Relaxed structures from a DFT study of SiF2 adsorbed on Si-terminated tetragonal MoSi2(112)

They can include metastable forms and reference structures, such as a clean host or a free molecule. Learned potentials proposed many of the starting structures, and made any amorphous part.

A slab (F2Mo24Si61), relaxed in rev-vdW-DF2 with the first 48 atoms held:
87
Lattice="12.8556 0 0 -3.222 9.6417 0 0 0 25" pbc="T T F"
Si 3.178 3.18 6
Si 9.606 3.18 6
Si -0.039 6.394 6
Si 6.389 6.394 6
Si 3.172 9.608 6
Si 9.6 9.608 6
Si 5.609 2.397 6.673
Si 12.036 2.397 6.673
Si 2.392 5.611 6.673
Si 8.82 5.611 6.673
Si -0.825 8.825 6.673
Si 5.603 8.825 6.673
Mo 1.581 1.583 7.321
Mo 8.009 1.583 7.321
Mo 4.793 4.797 7.321
Mo 11.22 4.797 7.321
Mo 1.576 8.011 7.321
Mo 8.004 8.011 7.321
Si 3.982 0.769 7.968
Si 10.41 0.769 7.968
Si 0.765 3.983 7.968
Si 7.193 3.983 7.968
Si 3.977 7.197 7.968
Si 10.404 7.197 7.968
Si 3.196 3.199 8.641
Si 9.624 3.199 8.641
Si -0.02 6.413 8.641
Si 6.407 6.413 8.641
Si 3.191 9.627 8.641
Si 9.619 9.627 8.641
Mo 5.597 2.385 9.289
Mo 12.024 2.385 9.289
Mo 2.38 5.599 9.289
Mo 8.808 5.599 9.289
Mo -0.836 8.813 9.289
Mo 5.591 8.813 9.289
Si 1.57 1.571 9.937
Si 7.997 1.571 9.937
Si 4.781 4.785 9.937
Si 11.209 4.785 9.937
Si 1.564 7.999 9.937
Si 7.992 7.999 9.937
Si 4 0.787 10.609
Si 10.428 0.787 10.609
Si 0.784 4.001 10.609
Si 7.212 4.001 10.609
Si 3.995 7.215 10.609
Si 10.423 7.215 10.609
Mo 3.2 3.188 11.276
Mo 9.609 3.192 11.265
Mo -0.011 6.417 11.314
Mo 6.404 6.398 11.257
Mo 3.181 9.62 11.264
Mo 9.604 9.621 11.26
Si 5.605 2.393 11.85
Si 5.607 8.829 11.843
Si 12.032 2.399 11.856
Si 2.378 5.62 11.921
Si 8.818 5.611 11.85
Si -0.811 8.82 11.854
Si 1.547 1.582 12.702
Si 8.01 1.572 12.713
Si 4.827 4.794 12.665
Si 11.194 4.782 12.723
Si 1.602 8.02 12.704
Si 7.993 8.004 12.722
Mo 4.04 7.227 13.143
Mo 4.02 0.808 13.174
Mo 10.442 0.813 13.179
Mo 0.788 3.999 13.152
Mo 7.226 4.022 13.175
Mo 10.432 7.244 13.161
Si 12.77 0.004 13.856
Si 3.165 3.111 13.857
Si 9.596 3.203 13.868
Si -0.135 6.372 13.884
Si 6.409 6.399 13.855
Si 3.192 9.565 13.867
Si 5.809 2.3 14.328
Si -0.847 2.558 14.349
Si 8.85 5.697 14.341
Si 5.673 8.833 14.319
Si -0.975 9.085 14.318
Si 2.813 5.389 14.424
Si 1.233 6.343 15.813
F 1.579 7.714 16.587
F 0.47 5.474 16.933

A slab (F2Mo24Si61), relaxed in rev-vdW-DF2 with the first 48 atoms held:
87
Lattice="12.8556 0 0 -3.222 9.6417 0 0 0 25" pbc="T T F"
Si 3.178 3.18 6
Si 9.606 3.18 6
Si -0.039 6.394 6
Si 6.389 6.394 6
Si 3.172 9.608 6
Si 9.6 9.608 6
Si 5.609 2.397 6.673
Si 12.036 2.397 6.673
Si 2.392 5.611 6.673
Si 8.82 5.611 6.673
Si -0.825 8.825 6.673
Si 5.603 8.825 6.673
Mo 1.581 1.583 7.321
Mo 8.009 1.583 7.321
Mo 4.793 4.797 7.321
Mo 11.22 4.797 7.321
Mo 1.576 8.011 7.321
Mo 8.004 8.011 7.321
Si 3.982 0.769 7.968
Si 10.41 0.769 7.968
Si 0.765 3.983 7.968
Si 7.193 3.983 7.968
Si 3.977 7.197 7.968
Si 10.404 7.197 7.968
Si 3.196 3.199 8.641
Si 9.624 3.199 8.641
Si -0.02 6.413 8.641
Si 6.407 6.413 8.641
Si 3.191 9.627 8.641
Si 9.619 9.627 8.641
Mo 5.597 2.385 9.289
Mo 12.024 2.385 9.289
Mo 2.38 5.599 9.289
Mo 8.808 5.599 9.289
Mo -0.836 8.813 9.289
Mo 5.591 8.813 9.289
Si 1.57 1.571 9.937
Si 7.997 1.571 9.937
Si 4.781 4.785 9.937
Si 11.209 4.785 9.937
Si 1.564 7.999 9.937
Si 7.992 7.999 9.937
Si 4 0.787 10.609
Si 10.428 0.787 10.609
Si 0.784 4.001 10.609
Si 7.212 4.001 10.609
Si 3.995 7.215 10.609
Si 10.423 7.215 10.609
Mo 3.191 3.186 11.264
Mo 9.616 3.19 11.28
Mo -0.029 6.399 11.26
Mo 6.4 6.398 11.259
Mo 3.182 9.625 11.266
Mo 9.608 9.615 11.265
Si 8.8 5.631 11.85
Si -0.828 8.826 11.847
Si 5.618 2.399 11.921
Si 12.033 2.398 11.853
Si 2.396 5.615 11.85
Si 5.602 8.834 11.855
Si 1.591 1.563 12.722
Si 7.997 1.578 12.737
Si -1.586 4.784 12.672
Si 4.804 4.769 12.733
Si 1.585 7.987 12.732
Si 8.023 7.993 12.73
Mo 4.002 0.793 13.151
Mo 10.451 0.802 13.173
Mo 0.812 4.024 13.175
Mo 7.254 4.054 13.229
Mo 4.02 7.232 13.168
Mo -2.391 7.252 13.171
Si 6.427 6.372 13.834
Si 3.233 9.551 13.847
Si 3.223 3.143 13.855
Si 9.64 3.084 13.881
Si 0.014 6.36 13.862
Si 9.638 9.56 13.867
Si -0.534 2.257 14.323
Si 9.262 5.41 14.272
Si 2.631 5.507 14.333
Si -0.579 8.723 14.328
Si 5.873 8.688 14.346
Si 5.702 2.09 14.526
Si 6.773 3.767 15.665
F 5.816 4.735 16.534
F 7.89 3.324 16.744

A slab (F2Mo24Si61), relaxed in rev-vdW-DF2 with the first 48 atoms held:
87
Lattice="12.8556 0 0 -3.222 9.6417 0 0 0 25" pbc="T T F"
Si 3.178 3.18 6
Si 9.606 3.18 6
Si -0.039 6.394 6
Si 6.389 6.394 6
Si 3.172 9.608 6
Si 9.6 9.608 6
Si 5.609 2.397 6.673
Si 12.036 2.397 6.673
Si 2.392 5.611 6.673
Si 8.82 5.611 6.673
Si -0.825 8.825 6.673
Si 5.603 8.825 6.673
Mo 1.581 1.583 7.321
Mo 8.009 1.583 7.321
Mo 4.793 4.797 7.321
Mo 11.22 4.797 7.321
Mo 1.576 8.011 7.321
Mo 8.004 8.011 7.321
Si 3.982 0.769 7.968
Si 10.41 0.769 7.968
Si 0.765 3.983 7.968
Si 7.193 3.983 7.968
Si 3.977 7.197 7.968
Si 10.404 7.197 7.968
Si 3.196 3.199 8.641
Si 9.624 3.199 8.641
Si -0.02 6.413 8.641
Si 6.407 6.413 8.641
Si 3.191 9.627 8.641
Si 9.619 9.627 8.641
Mo 5.597 2.385 9.289
Mo 12.024 2.385 9.289
Mo 2.38 5.599 9.289
Mo 8.808 5.599 9.289
Mo -0.836 8.813 9.289
Mo 5.591 8.813 9.289
Si 1.57 1.571 9.937
Si 7.997 1.571 9.937
Si 4.781 4.785 9.937
Si 11.209 4.785 9.937
Si 1.564 7.999 9.937
Si 7.992 7.999 9.937
Si 4 0.787 10.609
Si 10.428 0.787 10.609
Si 0.784 4.001 10.609
Si 7.212 4.001 10.609
Si 3.995 7.215 10.609
Si 10.423 7.215 10.609
Mo 3.185 3.189 11.259
Mo 9.612 3.199 11.257
Mo -0.024 6.406 11.27
Mo 6.383 6.404 11.264
Mo 3.187 9.611 11.268
Mo 9.61 9.619 11.268
Si 12.041 2.404 11.843
Si 2.411 5.593 11.82
Si -0.823 8.823 11.849
Si 5.61 2.396 11.851
Si 8.821 5.615 11.85
Si 5.601 8.818 11.944
Si 8.025 1.615 12.646
Si 1.564 1.591 12.725
Si 4.778 4.792 12.739
Si 11.2 4.804 12.737
Si 1.557 8.036 12.714
Si 7.976 8.029 12.748
Mo 4.029 0.812 13.169
Mo 10.445 0.832 13.16
Mo 0.803 4.018 13.175
Mo 7.234 4.008 13.165
Mo -2.419 7.244 13.174
Mo 4.016 7.217 13.244
Si 6.369 0.005 13.834
Si 6.388 6.408 13.837
Si 3.144 3.222 13.856
Si 9.574 3.222 13.861
Si -0.109 6.46 13.873
Si 9.543 9.639 13.876
Si 2.202 5.86 14.242
Si 5.489 2.638 14.336
Si 11.95 2.579 14.304
Si 8.749 5.793 14.335
Si -0.945 9.09 14.323
Si 5.464 9.355 14.602
Si 4.378 7.625 15.719
F 5.153 6.596 16.697
F 3.176 8.134 16.681

A slab (F2Mo24Si61), relaxed in rev-vdW-DF2 with the first 48 atoms held:
87
Lattice="12.8556 0 0 -3.222 9.6417 0 0 0 25" pbc="T T F"
Si 3.178 3.18 6
Si 9.606 3.18 6
Si -0.039 6.394 6
Si 6.389 6.394 6
Si 3.172 9.608 6
Si 9.6 9.608 6
Si 5.609 2.397 6.673
Si 12.036 2.397 6.673
Si 2.392 5.611 6.673
Si 8.82 5.611 6.673
Si -0.825 8.825 6.673
Si 5.603 8.825 6.673
Mo 1.581 1.583 7.321
Mo 8.009 1.583 7.321
Mo 4.793 4.797 7.321
Mo 11.22 4.797 7.321
Mo 1.576 8.011 7.321
Mo 8.004 8.011 7.321
Si 3.982 0.769 7.968
Si 10.41 0.769 7.968
Si 0.765 3.983 7.968
Si 7.193 3.983 7.968
Si 3.977 7.197 7.968
Si 10.404 7.197 7.968
Si 3.196 3.199 8.641
Si 9.624 3.199 8.641
Si -0.02 6.413 8.641
Si 6.407 6.413 8.641
Si 3.191 9.627 8.641
Si 9.619 9.627 8.641
Mo 5.597 2.385 9.289
Mo 12.024 2.385 9.289
Mo 2.38 5.599 9.289
Mo 8.808 5.599 9.289
Mo -0.836 8.813 9.289
Mo 5.591 8.813 9.289
Si 1.57 1.571 9.937
Si 7.997 1.571 9.937
Si 4.781 4.785 9.937
Si 11.209 4.785 9.937
Si 1.564 7.999 9.937
Si 7.992 7.999 9.937
Si 4 0.787 10.609
Si 10.428 0.787 10.609
Si 0.784 4.001 10.609
Si 7.212 4.001 10.609
Si 3.995 7.215 10.609
Si 10.423 7.215 10.609
Mo 3.183 3.185 11.207
Mo 9.618 3.19 11.261
Mo -0.021 6.404 11.27
Mo 6.405 6.411 11.255
Mo 3.178 9.622 11.268
Mo 9.615 9.622 11.263
Si -0.813 8.826 11.847
Si 5.61 8.834 11.847
Si 5.623 2.388 11.872
Si 12.024 2.423 11.852
Si 2.392 5.616 11.873
Si 8.827 5.616 11.85
Si 1.559 1.538 12.683
Si 4.786 4.784 12.681
Si 8.002 8.016 12.736
Si 7.991 1.594 12.793
Si 11.219 4.795 12.762
Si 1.607 7.988 12.767
Mo 4.025 0.83 13.191
Mo 10.45 0.813 13.166
Mo 0.829 4.024 13.189
Mo 7.208 4.028 13.153
Mo -2.411 7.236 13.163
Mo 4.026 7.207 13.16
Si 3.108 3.102 13.708
Si 9.618 3.187 13.857
Si 0.012 6.357 13.878
Si 6.41 6.423 13.853
Si 3.166 9.628 13.876
Si 9.625 9.562 13.878
Si -0.587 2.291 14.315
Si 8.844 5.66 14.317
Si -0.603 8.73 14.309
Si 5.607 8.896 14.309
Si 5.427 2.799 14.542
Si 2.846 5.397 14.559
Si 4.223 4.174 16.154
F 5.19 5.128 17.024
F 3.369 3.322 17.223

A slab (F2Mo24Si61), relaxed in rev-vdW-DF2 with the first 48 atoms held:
87
Lattice="12.8556 0 0 -3.222 9.6417 0 0 0 25" pbc="T T F"
Si 3.178 3.18 6
Si 9.606 3.18 6
Si -0.039 6.394 6
Si 6.389 6.394 6
Si 3.172 9.608 6
Si 9.6 9.608 6
Si 5.609 2.397 6.673
Si 12.036 2.397 6.673
Si 2.392 5.611 6.673
Si 8.82 5.611 6.673
Si -0.825 8.825 6.673
Si 5.603 8.825 6.673
Mo 1.581 1.583 7.321
Mo 8.009 1.583 7.321
Mo 4.793 4.797 7.321
Mo 11.22 4.797 7.321
Mo 1.576 8.011 7.321
Mo 8.004 8.011 7.321
Si 3.982 0.769 7.968
Si 10.41 0.769 7.968
Si 0.765 3.983 7.968
Si 7.193 3.983 7.968
Si 3.977 7.197 7.968
Si 10.404 7.197 7.968
Si 3.196 3.199 8.641
Si 9.624 3.199 8.641
Si -0.02 6.413 8.641
Si 6.407 6.413 8.641
Si 3.191 9.627 8.641
Si 9.619 9.627 8.641
Mo 5.597 2.385 9.289
Mo 12.024 2.385 9.289
Mo 2.38 5.599 9.289
Mo 8.808 5.599 9.289
Mo -0.836 8.813 9.289
Mo 5.591 8.813 9.289
Si 1.57 1.571 9.937
Si 7.997 1.571 9.937
Si 4.781 4.785 9.937
Si 11.209 4.785 9.937
Si 1.564 7.999 9.937
Si 7.992 7.999 9.937
Si 4 0.787 10.609
Si 10.428 0.787 10.609
Si 0.784 4.001 10.609
Si 7.212 4.001 10.609
Si 3.995 7.215 10.609
Si 10.423 7.215 10.609
Mo -0.022 6.399 11.244
Mo 3.19 3.202 11.286
Mo 9.614 3.186 11.262
Mo 6.411 6.4 11.256
Mo 3.186 9.616 11.293
Mo 9.602 9.621 11.256
Si 12.042 2.406 11.846
Si 8.823 5.635 11.847
Si 5.619 8.825 11.846
Si 5.595 2.405 11.856
Si 2.391 5.609 11.889
Si -0.839 8.82 11.967
Si 1.606 7.97 12.533
Si 8.049 1.585 12.691
Si 4.804 4.799 12.721
Si 11.221 4.76 12.711
Si 8.015 8.002 12.731
Si 1.608 1.54 12.762
Mo 4.029 7.22 13.124
Mo 10.411 7.192 13.145
Mo 4.068 0.796 13.183
Mo 10.458 0.808 13.168
Mo 0.788 4.048 13.169
Mo 7.235 4.026 13.167
Si -0.088 6.405 13.834
Si 3.202 3.119 13.886
Si 9.652 3.12 13.869
Si 6.423 6.351 13.855
Si -3.173 9.509 13.904
Si 3.24 9.538 13.902
Si -0.512 2.242 14.29
Si 5.888 2.276 14.293
Si 9.069 5.478 14.31
Si 5.81 8.726 14.296
Si 2.63 5.454 14.435
Si 0.927 8.47 14.806
Si 2.094 6.92 16.214
F 3.374 7.476 17.023
F 1.113 6.376 17.372
